Relaxed structures: P4/mbm Nb3Si2(100) on P-6m2 WC(11-20)

3 cells of Nb3Si2(100) on 5 of WC(11-20), with [011] along [1-10-2]; the film is strained by +2.1% and −1.1% in the plane and −0.2% along its normal. The learned potential PET-MAD placed the film on the substrate, for up to three pairs of terminations. DFT then relaxed up to 6 Å on each side of the interface, with the rest of the substrate held and the rest of the film rigid, and the same atoms of each slab alone.

The interface (40 C, 36 Nb, 24 Si and 40 W atoms), relaxed in r2SCAN+rVV10:
140
Lattice="-5.6658 5.0315 0 -8.4986 -5.0315 0 0 0 38.4" pbc="T T F"
C -7.081 -4.07 7.219
W -8.499 -2.609 7.187
W -5.666 -2.609 7.187
C -9.914 0.961 7.219
C -7.081 0.961 7.219
C -4.248 0.961 7.219
C -1.415 0.961 7.219
W -8.499 2.423 7.187
W -5.666 2.423 7.187
W -2.833 2.423 7.187
W -8.498 -5.025 8.484
C -9.916 -1.667 8.515
C -7.083 -1.667 8.515
C -4.25 -1.667 8.515
W -11.331 0.006 8.484
W -8.498 0.006 8.484
W -5.665 0.006 8.484
W -2.832 0.006 8.484
C -7.083 3.365 8.515
C -4.25 3.365 8.515
W -11.331 -2.506 9.985
W -8.499 -2.506 9.985
W -5.666 -2.506 9.985
C -12.75 0.836 9.985
C -9.917 0.836 9.985
C -7.084 0.836 9.985
C -4.251 0.836 9.985
C -1.418 0.836 9.985
W -8.499 2.526 9.985
W -5.666 2.526 9.985
C -9.917 -1.681 11.434
C -7.084 -1.681 11.434
C -4.251 -1.681 11.434
W -11.33 0 11.429
W -8.498 0 11.429
W -5.665 0 11.429
W -2.832 0 11.429
W 0.001 0 11.429
C -7.084 3.351 11.434
C -4.251 3.351 11.434
C -7.08 -4.188 12.883
W -11.333 -2.509 12.896
W -8.499 -2.517 12.887
W -5.668 -2.517 12.889
C -9.919 0.839 12.879
C -7.078 0.843 12.876
C -1.412 0.844 12.876
C -4.253 0.851 12.875
W -8.498 2.513 12.877
W -5.664 2.519 12.894
C -9.925 -1.677 14.341
C -7.075 -1.679 14.349
C -4.258 -1.674 14.319
W -11.336 0.005 14.35
W -8.501 -0.001 14.312
W -5.668 0.005 14.321
W -2.829 0.003 14.299
C -7.061 3.357 14.342
W -5.661 5.027 14.332
C -4.245 3.358 14.372
W -8.499 2.516 15.739
W -11.331 -2.499 15.832
W -8.497 -2.509 15.798
W -5.674 -2.521 15.829
C -12.721 0.848 15.844
C -7.07 0.83 15.787
C -1.42 0.832 15.764
C -9.941 0.857 15.771
C -4.286 0.864 15.776
W -5.649 2.523 15.864
C -9.939 -1.517 17.047
C -4.211 -1.696 17.126
W -2.906 -0.068 17.084
W -8.508 -0.03 17.139
W -5.687 -0.062 17.207
W -5.669 5.02 17.209
C -7.156 -1.607 17.323
C -7.088 3.33 17.285
W -11.306 0.072 17.357
C -4.245 3.407 17.377
Nb -8.56 2.149 18.546
Nb -9.224 -2.556 18.623
Nb -5.571 2.483 19.028
Nb -1.696 -0.51 19.218
Si -5.369 -3.05 19.314
Si -11.736 -1.563 19.316
Si -4.321 0.184 19.371
Nb -6.879 -0.879 19.69
Nb -7.541 -4.383 19.994
Nb -9.981 -0.078 20.792
Si -7.55 1.294 20.993
Nb -2.491 1.569 20.98
Nb -3.632 -1.718 21.064
Si -8.502 -2.278 21.168
Si -6.495 4.312 21.424
Nb -5.166 0.536 21.948
Nb -6.036 -2.905 22.016
Nb -12.563 -1.271 21.955
Si -10.154 -1.822 22.864
Si -2.659 -0.161 22.916
Si -9.243 1.456 22.859
Nb -7.708 -0.655 23.155
Nb -8.7 -4.011 23.264
Nb -6.854 2.661 23.281
Nb -4.429 -1.514 24.235
Nb -11.039 0.163 24.235
Nb -3.485 1.84 24.235
Si -6.862 -2.685 24.543
Si -5.918 0.669 24.543
Si -4.974 4.023 24.543
Nb -9.336 -2.064 25.393
Nb -1.782 -0.387 25.393
Nb -8.392 1.29 25.393
Si -11.808 -1.442 26.246
Si -4.254 0.235 26.246
Si -10.864 1.912 26.246
Nb -7.648 -4.284 26.533
Nb -6.703 -0.93 26.533
Nb -5.759 2.424 26.533
Nb -3.367 -1.788 27.535
Nb -9.977 -0.111 27.535
Nb -2.422 1.566 27.535
Si -8.512 -2.272 27.91
Si -7.567 1.083 27.91
Si -6.623 4.437 27.91
Nb -6.033 -2.905 28.716
Nb -12.643 -1.228 28.716
Nb -5.089 0.449 28.716
Si -10.154 -1.874 29.666
Si -2.6 -0.197 29.666
Si -9.21 1.48 29.666
Nb -8.648 -4.047 29.845
Nb -7.704 -0.692 29.845
Nb -6.76 2.662 29.845
Nb -4.637 -1.469 30.703
Nb -11.247 0.208 30.703
Nb -3.692 1.885 30.703
Si -6.874 -2.687 31.27
Si -5.93 0.667 31.27
Si -4.985 4.021 31.27

The strained slab of P4/mbm Nb3Si2(100) alone (36 Nb and 24 Si atoms), relaxed in r2SCAN+rVV10:
60
Lattice="-5.6658 5.0315 0 -8.4986 -5.0315 0 0 0 25.6" pbc="T T F"
Nb -9.263 -2.045 6.571
Nb -1.709 -0.367 6.571
Nb -8.319 1.31 6.571
Si -11.776 -1.414 7.062
Si -4.221 0.263 7.062
Si -10.831 1.94 7.062
Nb -7.536 -4.29 7.738
Nb -6.592 -0.936 7.738
Nb -5.648 2.418 7.738
Nb -3.26 -1.786 8.483
Nb -9.87 -0.109 8.483
Nb -2.316 1.569 8.483
Si -8.421 -2.265 8.947
Si -7.476 1.089 8.947
Si -6.532 4.444 8.947
Nb -5.98 -2.896 9.71
Nb -12.59 -1.219 9.71
Nb -5.035 0.458 9.71
Si -10.158 -1.835 10.569
Si -2.604 -0.158 10.569
Si -9.214 1.519 10.569
Nb -8.685 -4.001 10.936
Nb -7.741 -0.647 10.936
Nb -6.797 2.708 10.936
Nb -4.41 -1.496 11.928
Nb -11.02 0.181 11.928
Nb -3.466 1.858 11.928
Si -6.843 -2.667 12.236
Si -5.899 0.687 12.236
Si -4.954 4.041 12.236
Nb -9.317 -2.046 13.086
Nb -1.762 -0.369 13.086
Nb -8.372 1.308 13.086
Si -11.789 -1.424 13.939
Si -4.234 0.253 13.939
Si -10.844 1.93 13.939
Nb -7.628 -4.266 14.225
Nb -6.684 -0.912 14.225
Nb -5.74 2.442 14.225
Nb -3.347 -1.77 15.228
Nb -9.957 -0.093 15.228
Nb -2.403 1.584 15.228
Si -8.492 -2.254 15.603
Si -7.548 1.101 15.603
Si -6.604 4.455 15.603
Nb -6.014 -2.887 16.409
Nb -12.624 -1.21 16.409
Nb -5.07 0.467 16.409
Si -10.135 -1.856 17.358
Si -2.58 -0.179 17.358
Si -9.19 1.498 17.358
Nb -8.629 -4.029 17.537
Nb -7.685 -0.674 17.537
Nb -6.74 2.68 17.537
Nb -4.617 -1.451 18.396
Nb -11.227 0.226 18.396
Nb -3.673 1.903 18.396
Si -6.854 -2.669 18.962
Si -5.91 0.685 18.962
Si -4.966 4.039 18.962

The interface (40 C, 36 Nb, 24 Si and 40 W atoms), relaxed in r2SCAN+rVV10:
140
Lattice="-5.6658 5.0315 0 -8.4986 -5.0315 0 0 0 38.4" pbc="T T F"
C -7.081 -4.07 7.433
W -8.499 -2.609 7.4
W -5.666 -2.609 7.4
C -9.914 0.961 7.433
C -7.081 0.961 7.433
C -4.248 0.961 7.433
C -1.415 0.961 7.433
W -8.499 2.423 7.4
W -5.666 2.423 7.4
W -2.833 2.423 7.4
W -8.498 -5.025 8.697
C -9.916 -1.667 8.729
C -7.083 -1.667 8.729
C -4.25 -1.667 8.729
W -11.331 0.006 8.697
W -8.498 0.006 8.697
W -5.665 0.006 8.697
W -2.832 0.006 8.697
C -7.083 3.365 8.729
C -4.25 3.365 8.729
W -11.331 -2.506 10.198
W -8.499 -2.506 10.198
W -5.666 -2.506 10.198
C -12.75 0.836 10.198
C -9.917 0.836 10.198
C -7.084 0.836 10.198
C -4.251 0.836 10.198
C -1.418 0.836 10.198
W -8.499 2.526 10.198
W -5.666 2.526 10.198
C -9.917 -1.681 11.647
C -7.084 -1.681 11.647
C -4.251 -1.681 11.647
W -11.33 0 11.643
W -8.498 0 11.643
W -5.665 0 11.643
W -2.832 0 11.643
W 0.001 0 11.643
C -7.084 3.351 11.647
C -4.251 3.351 11.647
C -7.077 -4.186 13.084
W -8.501 -2.515 13.095
W -5.664 -2.511 13.107
C -9.912 0.848 13.089
C -7.083 0.845 13.092
C -4.248 0.841 13.095
C -1.422 0.841 13.089
W -8.499 2.519 13.113
W -5.667 2.514 13.105
W -2.835 2.516 13.104
W -11.329 0.005 14.527
W -8.499 0.007 14.537
W -5.664 0.006 14.544
W -2.838 0 14.548
W -5.665 5.025 14.515
C -9.924 -1.672 14.553
C -7.076 -1.672 14.552
C -4.24 -1.674 14.582
C -7.09 3.345 14.571
C -4.242 3.352 14.561
C -7.072 -4.178 15.967
W -8.503 -2.532 15.967
C -7.099 0.847 15.975
C -4.258 0.839 16.023
C -9.876 0.869 15.991
C -1.435 0.855 15.973
W -5.641 2.525 16.022
W -11.321 -2.506 16.058
W -5.665 -2.49 16.051
W -8.503 2.515 16.067
W -11.256 0.031 17.349
W -5.699 5.003 17.311
C -9.929 -1.692 17.441
C -7.14 -1.665 17.402
W -8.548 -0.068 17.409
W -5.725 0.015 17.406
W -2.833 0.001 17.427
C -7.069 3.311 17.47
C -4.183 3.46 17.517
C -4.288 -1.539 17.574
Si -8.371 -2.807 18.652
Si -7.562 1.708 18.713
Nb -5.03 2.067 18.986
Nb -5.89 -2.2 19.096
Si -6.925 4.12 19.346
Nb -10.755 -2.135 19.432
Nb -12.721 -0.156 19.456
Nb -3.731 -0.61 19.926
Nb -9.929 0.962 19.956
Si -6.123 0.046 20.653
Si -7 -3.282 21.07
Si -5.138 3.377 21.139
Nb -8.458 -1.11 21.188
Nb -7.486 2.233 21.273
Nb -0.853 0.581 21.439
Nb -5.168 -1.957 22.293
Nb -4.256 1.343 22.276
Nb -11.794 -0.276 22.373
Si -10.371 -2.406 22.45
Si -2.781 -0.78 22.538
Si -9.355 0.893 22.549
Nb -6.876 0.232 23.385
Nb -7.877 -3.069 23.457
Nb -5.986 3.625 23.492
Si -4.432 -0.36 24.285
Si -11.042 1.317 24.285
Si -3.487 2.994 24.285
Nb -9.553 -0.867 24.593
Nb -1.999 0.81 24.593
Nb -8.609 2.488 24.593
Nb -6.248 -1.705 25.627
Nb -12.858 -0.027 25.627
Nb -5.304 1.65 25.627
Si -8.681 -2.875 25.934
Si -7.737 0.479 25.934
Si -6.792 3.833 25.934
Nb -11.152 -2.246 26.768
Nb -3.598 -0.569 26.768
Nb -10.208 1.108 26.768
Si -7.027 -3.285 27.639
Si -6.083 0.07 27.639
Si -5.139 3.424 27.639
Nb -8.504 -1.121 27.908
Nb -0.95 0.557 27.908
Nb -7.56 2.234 27.908
Nb -5.145 -1.963 28.895
Nb -11.755 -0.286 28.895
Nb -4.2 1.391 28.895
Si -10.293 -2.461 29.241
Si -2.739 -0.784 29.241
Si -9.349 0.893 29.241
Nb -7.838 -3.096 30.142
Nb -6.894 0.258 30.142
Nb -5.949 3.613 30.142
Nb -9.437 -0.893 31.046
Si -4.362 -0.348 30.981
Nb -1.883 0.784 31.046
Si -10.972 1.329 30.981
Nb -8.493 2.461 31.046
Si -3.418 3.006 30.981

The strained slab of P4/mbm Nb3Si2(100) alone (36 Nb and 24 Si atoms), relaxed in r2SCAN+rVV10:
60
Lattice="-5.6658 5.0315 0 -8.4986 -5.0315 0 0 0 25.6" pbc="T T F"
Nb -6.027 -1.779 6.85
Nb -12.637 -0.102 6.85
Nb -5.083 1.575 6.85
Si -8.566 -2.913 6.876
Si -7.622 0.441 6.876
Si -6.677 3.795 6.876
Nb -11.077 -2.302 7.722
Nb -3.522 -0.625 7.722
Nb -10.132 1.052 7.722
Si -6.926 -3.343 8.62
Si -5.982 0.011 8.62
Si -5.038 3.366 8.62
Nb -8.384 -1.174 8.999
Nb -0.829 0.503 8.999
Nb -7.439 2.181 8.999
Nb -5.129 -2.006 9.982
Nb -11.74 -0.329 9.982
Nb -4.185 1.348 9.982
Si -10.267 -2.498 10.242
Si -2.713 -0.821 10.242
Si -9.323 0.856 10.242
Nb -7.786 -3.135 11.121
Nb -6.841 0.219 11.121
Nb -5.897 3.574 11.121
Si -4.368 -0.405 11.976
Si -10.978 1.272 11.976
Si -3.424 2.949 11.976
Nb -9.49 -0.912 12.284
Nb -1.935 0.765 12.284
Nb -8.545 2.442 12.284
Nb -6.185 -1.75 13.318
Nb -12.795 -0.072 13.318
Nb -5.24 1.605 13.318
Si -8.618 -2.921 13.626
Si -7.673 0.434 13.626
Si -6.729 3.788 13.626
Nb -11.089 -2.291 14.46
Nb -3.535 -0.614 14.46
Nb -10.145 1.063 14.46
Si -6.964 -3.33 15.33
Si -6.019 0.024 15.33
Si -5.075 3.379 15.33
Nb -8.441 -1.166 15.6
Nb -0.886 0.511 15.6
Nb -7.496 2.189 15.6
Nb -5.081 -2.008 16.586
Nb -11.691 -0.331 16.586
Nb -4.137 1.346 16.586
Si -10.23 -2.506 16.933
Si -2.676 -0.829 16.933
Si -9.286 0.848 16.933
Nb -7.774 -3.141 17.833
Nb -6.83 0.213 17.833
Nb -5.886 3.568 17.833
Nb -9.374 -0.938 18.738
Si -4.299 -0.393 18.672
Nb -1.82 0.739 18.738
Si -10.909 1.284 18.672
Nb -8.43 2.416 18.738
Si -3.355 2.961 18.672

The interface (40 C, 36 Nb, 24 Si and 40 W atoms), relaxed in r2SCAN+rVV10:
140
Lattice="-5.6658 5.0315 0 -8.4986 -5.0315 0 0 0 38.4" pbc="T T F"
C -7.081 -4.07 7.336
W -8.499 -2.609 7.303
W -5.666 -2.609 7.303
C -9.914 0.961 7.336
C -7.081 0.961 7.336
C -4.248 0.961 7.336
C -1.415 0.961 7.336
W -8.499 2.423 7.303
W -5.666 2.423 7.303
W -2.833 2.423 7.303
W -8.498 -5.025 8.6
C -9.916 -1.667 8.632
C -7.083 -1.667 8.632
C -4.25 -1.667 8.632
W -11.331 0.006 8.6
W -8.498 0.006 8.6
W -5.665 0.006 8.6
W -2.832 0.006 8.6
C -7.083 3.365 8.632
C -4.25 3.365 8.632
W -11.331 -2.506 10.101
W -8.499 -2.506 10.101
W -5.666 -2.506 10.101
C -12.75 0.836 10.101
C -9.917 0.836 10.101
C -7.084 0.836 10.101
C -4.251 0.836 10.101
C -1.418 0.836 10.101
W -8.499 2.526 10.101
W -5.666 2.526 10.101
W -11.33 0 11.546
W -8.498 0 11.546
W -5.665 0 11.546
W -2.832 0 11.546
W 0.001 0 11.546
C -9.917 -1.681 11.55
C -7.084 -1.681 11.55
C -4.251 -1.681 11.55
C -7.084 3.351 11.55
C -4.251 3.351 11.55
C -7.082 -4.188 12.988
W -8.5 -2.516 13.004
W -5.665 -2.512 13.002
C -9.909 0.85 12.985
C -7.082 0.848 12.994
C -4.245 0.842 12.997
C -1.418 0.839 13.003
W -8.496 2.52 13.013
W -5.667 2.52 13.01
W -2.833 2.514 13.009
W -8.496 -5.026 14.448
C -7.085 -1.675 14.442
W -11.325 0.003 14.419
W -8.502 0.013 14.443
W -5.666 0.006 14.426
C -9.91 -1.681 14.456
C -4.232 -1.67 14.469
W -2.829 0.001 14.463
C -7.089 3.363 14.482
C -4.25 3.351 14.464
C -7.075 -4.173 15.861
W -8.507 -2.531 15.914
W -5.654 -2.491 15.896
C -4.241 0.835 15.913
C -9.879 0.868 15.88
C -7.148 0.87 15.902
C -1.394 0.855 15.941
W -5.678 2.516 15.924
W -2.831 2.505 15.941
W -8.501 2.552 16.001
C -7.068 -1.606 17.17
W -11.316 -0.04 17.189
W -5.723 0.015 17.219
C -9.951 -1.627 17.316
W -8.55 -0.072 17.335
W -14.113 -0.001 17.337
C -4.288 3.368 17.287
C -4.229 -1.516 17.386
W -2.753 0.02 17.376
C -7 3.451 17.475
Si -5.781 2.142 18.554
Nb -10.11 1.882 18.696
Si -6.758 -1.559 18.985
Si -6.912 -4.074 19.079
Nb -11.886 -1.831 19.24
Nb -4.419 -0.293 19.52
Nb -6.737 4.001 20.072
Nb -8.761 -2.677 20.165
Nb -7.531 0.646 20.186
Si -9.991 -0.38 20.412
Si -2.474 1.094 20.384
Si -8.967 2.8 20.673
Nb -4.887 1.863 21.284
Nb -5.862 -1.693 21.381
Nb -12.43 0.109 21.407
Si -9.263 -4.325 22.114
Si -8.332 -0.961 22.134
Si -7.3 2.401 22.197
Nb -10.747 -2.135 22.528
Nb -3.172 -0.447 22.566
Nb -9.778 1.204 22.571
Nb -7.451 -2.985 23.519
Nb -6.491 0.371 23.528
Nb -5.557 3.748 23.548
Si -4.075 1.583 23.83
Si -5.009 -1.787 23.851
Si -11.619 -0.124 23.866
Nb -9.157 -0.741 24.696
Nb -1.603 0.937 24.696
Nb -8.213 2.614 24.696
Si -6.685 -1.363 25.549
Si -13.295 0.315 25.549
Si -5.741 1.992 25.549
Nb -11.805 -1.869 25.854
Nb -4.251 -0.192 25.854
Nb -10.861 1.485 25.854
Nb -8.53 -2.694 26.833
Nb -7.586 0.66 26.833
Nb -6.642 4.014 26.833
Si -10.006 -0.529 27.198
Si -2.452 1.149 27.198
Si -9.062 2.826 27.198
Nb -5.829 -1.582 28.06
Nb -12.44 0.095 28.06
Nb -4.885 1.772 28.06
Si -9.224 -4.307 28.798
Si -8.28 -0.952 28.798
Si -7.336 2.402 28.798
Nb -10.712 -2.137 29.276
Nb -3.158 -0.459 29.276
Nb -9.768 1.218 29.276
Nb -7.414 -2.975 30.055
Nb -6.47 0.38 30.055
Nb -5.526 3.734 30.055
Si -5.059 -1.78 30.712
Si -11.669 -0.103 30.712
Si -4.115 1.575 30.712
Nb -9.128 -0.744 31.141
Nb -1.574 0.934 31.141
Nb -8.184 2.611 31.141

The strained slab of P4/mbm Nb3Si2(100) alone (36 Nb and 24 Si atoms), relaxed in r2SCAN+rVV10:
60
Lattice="-5.6658 5.0315 0 -8.4986 -5.0315 0 0 0 25.6" pbc="T T F"
Si -6.598 -1.369 6.617
Si -13.208 0.309 6.617
Si -5.653 1.986 6.617
Nb -11.932 -1.822 7.2
Nb -4.377 -0.145 7.2
Nb -10.988 1.532 7.2
Nb -8.398 -2.716 8.059
Nb -7.454 0.638 8.059
Nb -6.509 3.993 8.059
Si -9.872 -0.551 8.153
Si -2.318 1.127 8.153
Si -8.928 2.804 8.153
Nb -5.767 -1.567 9.181
Nb -12.377 0.11 9.181
Nb -4.823 1.787 9.181
Si -9.202 -4.297 9.974
Si -8.258 -0.942 9.974
Si -7.314 2.412 9.974
Nb -10.65 -2.134 10.346
Nb -3.096 -0.457 10.346
Nb -9.706 1.221 10.346
Nb -7.379 -2.956 11.363
Nb -6.435 0.398 11.363
Nb -5.491 3.753 11.363
Si -4.927 -1.78 11.661
Si -11.537 -0.103 11.661
Si -3.983 1.575 11.661
Nb -9.08 -0.732 12.511
Nb -1.526 0.945 12.511
Nb -8.136 2.622 12.511
Si -6.608 -1.354 13.364
Si -13.218 0.323 13.364
Si -5.664 2 13.364
Nb -11.728 -1.861 13.669
Nb -4.174 -0.184 13.669
Nb -10.784 1.493 13.669
Nb -8.453 -2.686 14.648
Nb -7.509 0.669 14.648
Nb -6.565 4.023 14.648
Si -9.929 -0.52 15.013
Si -2.374 1.157 15.013
Si -8.985 2.834 15.013
Nb -5.752 -1.574 15.874
Nb -12.362 0.103 15.874
Nb -4.808 1.781 15.874
Si -9.147 -4.298 16.613
Si -8.203 -0.944 16.613
Si -7.259 2.41 16.613
Nb -10.635 -2.128 17.091
Nb -3.081 -0.451 17.091
Nb -9.691 1.226 17.091
Nb -7.337 -2.966 17.87
Nb -6.393 0.388 17.87
Nb -5.449 3.742 17.87
Si -4.982 -1.771 18.526
Si -11.592 -0.094 18.526
Si -4.038 1.583 18.526
Nb -9.051 -0.735 18.956
Nb -1.497 0.942 18.956
Nb -8.107 2.619 18.956
